Relaxed surfaces of Ni6Si2B (P-62m)

Miller indices refer to the conventional cell with roughly a = 6.1 Å, c = 2.9 Å. A slab's termination, or an adsorbate's site, needn't be the most stable one. Unless it was free, the lattice is the bulk crystal's, which may come from another functional.

A (11-21) slab (5 B, 30 Ni and 10 Si atoms), relaxed in r2SCAN with the first 15 atoms held:
45
Lattice="6.6938 0 0 -1.5658 6.5081 0 0 0 23.2963" pbc="T T F"
Ni 2.853 0.313 9.881
Ni -0.363 2.847 9.881
Si 5.128 0.845 10.109
Si -0.378 5.183 10.109
Ni 1.7 2.158 11.121
B 2.968 3.767 11.142
Ni 0.1 0.127 11.599
Ni 4.911 4.152 11.669
Ni 2.887 5.746 11.669
Ni 4.041 1.82 11.946
Ni 0.824 4.354 11.946
Si 2.375 0.182 12.175
Si -0.378 2.351 12.175
Ni 2.887 3.665 13.187
B 4.156 5.274 13.208
B 0.542 0.688 7.191
Ni 4.463 5.664 7.172
Ni 2.48 1.186 7.58
Ni 0.573 2.688 7.58
Ni 2.881 3.656 7.59
Ni 5.165 1.32 7.858
Si 5.155 3.617 7.876
Ni 0.075 5.33 7.858
Si 2.311 5.859 7.876
Ni 0.519 0.659 9.143
B 1.798 2.282 9.104
Ni 4.042 5.129 9.532
Ni 3.749 2.645 9.605
Ni 1.695 4.264 9.605
Ni 1.312 1.665 13.622
Ni 5.666 0.744 13.762
Ni -0.602 5.683 13.762
Ni 5.251 3.346 13.964
Ni 2.025 5.888 13.964
Si 3.566 1.719 14.285
Si 0.837 3.869 14.285
Ni 4.006 5.084 15.264
B 0.138 0.175 15.437
Ni 2.083 0.572 15.7
Ni 0.069 2.158 15.7
Ni 2.439 3.095 15.792
Ni 4.701 0.77 16.005
Ni -0.351 4.751 16.005
Si 4.736 3.075 16.248
Si 1.882 5.324 16.248

A (20-21) slab (12 B, 72 Ni and 24 Si atoms), relaxed in r2SCAN:
108
Lattice="6.0711 0 0 0 15.419 0 0 0 25.516" pbc="T T F"
Ni 1.471 0.127 7.244
Si 3.044 3.127 7.621
Ni 4.135 5.159 7.649
Si 0.053 10.935 7.698
Ni 1.081 12.979 7.682
B 5.928 0.951 8.024
Ni 5.367 2.888 8.02
Ni 2.221 6.79 7.962
Ni 0.736 8.715 7.996
Ni 3.72 0.967 8.07
Si 0.007 6.418 8.11
B 2.844 8.647 8.056
Ni 2.314 10.631 8.09
Si 3.049 14.097 8.074
Ni 5.315 14.523 8.055
Ni 1.249 4.457 8.304
Ni 4.306 12.161 8.445
Ni 4.483 9.693 8.736
Ni 1.463 2.019 8.866
Ni 4.224 7.31 9.192
Si 3.039 5.279 9.526
Ni 1.242 14.987 9.548
Si 6.063 12.992 9.626
Ni 5.324 1.123 9.923
B 6.04 3.037 9.872
Ni 3.75 3.053 9.894
Ni 5.367 4.98 9.871
Ni 2.325 8.893 9.937
B 3.202 10.775 9.88
Ni 2.298 12.597 9.872
Ni 0.564 10.692 10.009
Si 6.05 8.44 10.064
Si 3.023 0.877 10.26
Ni 1.244 6.489 10.326
Ni 4.101 14.257 10.261
Ni 1.504 4.022 10.74
Ni 4.531 11.883 10.952
Ni 4.348 9.414 11.299
Ni 1.139 1.653 11.388
Si 3.067 7.396 11.457
Si 6.06 15.022 11.488
Ni 5.311 6.987 11.715
Ni 2.324 10.898 11.742
Ni 5.34 3.263 11.792
B 0.126 5.138 11.75
Ni 3.633 5.126 11.752
Ni 0.754 12.855 11.82
B 2.944 12.852 11.835
Ni 2.297 14.804 11.916
Si 3.05 2.865 12.08
Ni 1.068 8.64 12.114
Si -0.001 10.714 12.249
Ni 4.287 0.864 12.297
Ni 4.528 13.815 12.72
Ni 1.492 6.265 12.796
Ni 1.252 3.797 13.219
Si 3.035 9.366 13.267
Si 0.015 1.796 13.436
Ni 4.103 11.44 13.402
Ni 5.333 5.277 13.6
Ni 2.305 1.399 13.724
Ni 3.789 7.226 13.696
B 5.98 7.229 13.681
Ni 5.359 9.182 13.774
Ni 2.275 13.094 13.801
B 3.161 14.943 13.766
Ni 0.598 14.954 13.764
Si 3.024 5.059 14.028
Ni 4.174 3.009 14.128
Si 0.031 12.685 14.059
Ni 1.312 10.667 14.217
Ni 1.496 8.198 14.564
Ni 4.54 0.64 14.776
Ni 4.279 13.592 15.19
Si 6.059 3.785 15.256
Ni 1.065 5.824 15.255
Ni 3.599 9.389 15.507
Si 3.014 11.641 15.452
Ni 0.715 1.608 15.622
B 3.004 1.625 15.644
Ni 2.288 3.539 15.593
Ni 5.334 7.483 15.644
B 0.166 9.305 15.636
Ni 5.36 11.188 15.579
Ni 2.331 15.101 15.645
Si 3.028 7.089 15.89
Ni 4.277 5.094 15.968
Si 0.003 14.802 15.99
Ni 1.189 12.77 16.324
Ni 4.498 2.643 16.65
Ni 1.448 10.388 16.78
Ni 1.271 7.92 17.071
Ni 4.284 0.205 17.212
Ni 0.685 3.694 17.446
Si 0.014 5.984 17.442
Ni 5.349 9.45 17.426
Si 3.042 13.663 17.406
Ni 2.331 1.774 17.496
B 2.892 3.711 17.492
Ni 2.279 5.557 17.461
Ni 3.772 11.366 17.52
B 5.88 11.434 17.46
Ni 5.257 13.291 17.554
Ni 4.117 7.102 17.834
Si 3.088 9.146 17.818
Si 0.009 1.535 17.895
Ni 1.099 14.922 17.867
Ni 4.507 4.535 18.272

A (10-10) slab (3 B, 18 Ni and 6 Si atoms), relaxed in r2SCAN:
27
Lattice="2.8192 0 0 0 6.0711 0 0 0 28.5906" pbc="T T F"
Ni 1.41 1.757 7.115
Si 0 6.06 7.237
Ni 0 3.77 7.753
B 1.41 3.042 9.011
Ni 1.41 5.403 9.01
Ni 0 1.566 9.068
Ni 0 3.797 10.326
Si 0 0.009 10.782
Ni 1.41 1.87 11.096
Ni 1.41 4.9 12.244
Si 0 3.046 12.544
Ni 0 0.752 13.007
B 1.41 0.012 14.295
Ni 1.41 2.374 14.295
Ni 0 4.593 14.295
Ni 0 0.752 15.584
Si 0 3.046 16.047
Ni 1.41 4.9 16.346
Ni 1.41 1.87 17.495
Si 0 0.009 17.808
Ni 0 3.797 18.264
Ni 0 1.566 19.522
B 1.41 3.042 19.579
Ni 1.41 5.403 19.581
Ni 0 3.77 20.838
Si 0 6.06 21.353
Ni 1.41 1.757 21.476

A (11-20) slab (4 B, 24 Ni and 8 Si atoms), relaxed in r2SCAN with the first 15 atoms held:
36
Lattice="2.8192 0 0 0 10.5155 0 0 0 25.3183" pbc="T T F"
Si 0 1.753 10.769
B 1.41 5.258 10.769
Si 0 8.763 10.769
Ni 1.41 0 11.441
Ni 1.41 3.21 11.952
Ni 1.41 7.305 11.952
Ni 0 5.258 12.257
Ni 0 1.288 13.061
Ni 0 9.227 13.061
B 1.41 0 13.805
Si 0 3.505 13.805
Si 0 7.01 13.805
Ni 1.41 5.258 14.476
Ni 1.41 2.048 14.987
Ni 1.41 8.468 14.987
Ni 0 1.257 7.083
Ni 0 9.258 7.083
B 1.41 0 7.735
Si 0 3.479 7.681
Si 0 7.036 7.681
Ni 1.41 5.258 8.274
Ni 1.41 2.059 8.936
Ni 1.41 8.457 8.936
Ni 0 0 9.26
Ni 0 3.992 10
Ni 0 6.524 10
Ni 0 0 15.283
Ni 0 3.963 16.051
Ni 0 6.552 16.051
B 1.41 5.258 16.835
Si 0 1.75 16.925
Si 0 8.766 16.925
Ni 1.41 0 17.458
Ni 1.41 3.232 17.902
Ni 1.41 7.283 17.902
Ni 0 5.258 18.219
